Relaxed surfaces of CsHfCuS3 (Cmcm)

Miller indices refer to the conventional cell with roughly a = 3.8 Å, b = 15.2 Å, c = 9.8 Å. A slab's termination, or an adsorbate's site, needn't be the most stable one. Unless it was free, the lattice is the bulk crystal's, which may come from another functional.

A (010) slab (4 Cs, 4 Cu, 4 Hf and 12 S atoms), relaxed in r2SCAN+rVV10:
24
Lattice="3.7351 0 0 0 9.7608 0 0 0 31.4518" pbc="T T F"
Cs 0 7.321 8.542
S 0 0.472 10.182
S 0 4.408 10.182
S 1.868 7.321 11.125
Cu 0 2.44 11.306
Hf 1.868 0.037 11.885
Hf 1.868 4.843 11.885
Cu 0 7.321 12.495
S 1.868 2.44 12.707
S 0 5.345 13.602
S 0 9.296 13.602
Cs 0 2.44 15.613
Cs 1.868 7.321 15.839
S 1.868 0.464 17.85
S 1.868 4.416 17.85
S 0 7.321 18.745
Cu 1.868 2.44 18.956
Hf 0 4.918 19.567
Hf 0 9.723 19.567
Cu 1.868 7.321 20.146
S 0 2.44 20.327
S 1.868 5.352 21.27
S 1.868 9.289 21.27
Cs 1.868 2.44 22.91

A (010) slab with CO added as an adsorbate (1 C, 8 Cs, 8 Cu, 8 Hf, 1 O and 24 S atoms), relaxed in r2SCAN+rVV10 with the first 24 atoms held:
50
Lattice="7.4703 0 0 0 9.7608 0 0 0 31.4518" pbc="T T F"
Cs 0 7.321 7.292
Cs 3.735 7.321 7.292
S 0 0.472 8.932
S 3.735 0.472 8.932
S 0 4.408 8.932
S 3.735 4.408 8.932
S 1.868 7.321 9.875
S 5.603 7.321 9.875
Cu 0 2.44 10.056
Cu 3.735 2.44 10.056
Hf 1.868 0.037 10.635
Hf 5.603 0.037 10.635
Hf 1.868 4.843 10.635
Hf 5.603 4.843 10.635
Cu 0 7.321 11.245
Cu 3.735 7.321 11.245
S 1.868 2.44 11.457
S 5.603 2.44 11.457
S 0 5.345 12.352
S 3.735 5.345 12.352
S 0 9.296 12.352
S 3.735 9.296 12.352
Cs 0 2.44 14.363
Cs 3.735 2.44 14.363
Cs 1.868 7.326 14.592
Cs 5.602 7.326 14.592
S 1.868 0.469 16.611
S 5.602 0.469 16.611
S 1.867 4.419 16.601
S 5.603 4.419 16.6
S 0 7.326 17.496
S 3.735 7.325 17.499
Cu 1.87 2.446 17.717
Cu 5.601 2.447 17.718
Hf 0 4.921 18.317
Hf 3.735 4.914 18.306
Hf 0 9.73 18.327
Hf 3.735 9.729 18.328
Cu 1.866 7.328 18.899
Cu 5.604 7.329 18.899
S 0 2.448 19.086
S 3.735 2.447 19.09
S 1.869 5.359 20.014
S 5.6 5.36 20.013
S 1.867 9.292 20.027
S 5.604 9.293 20.027
Cs 1.861 2.46 21.697
Cs 5.611 2.462 21.697
C 0.006 5.404 22.593
O 0.007 6.509 22.827
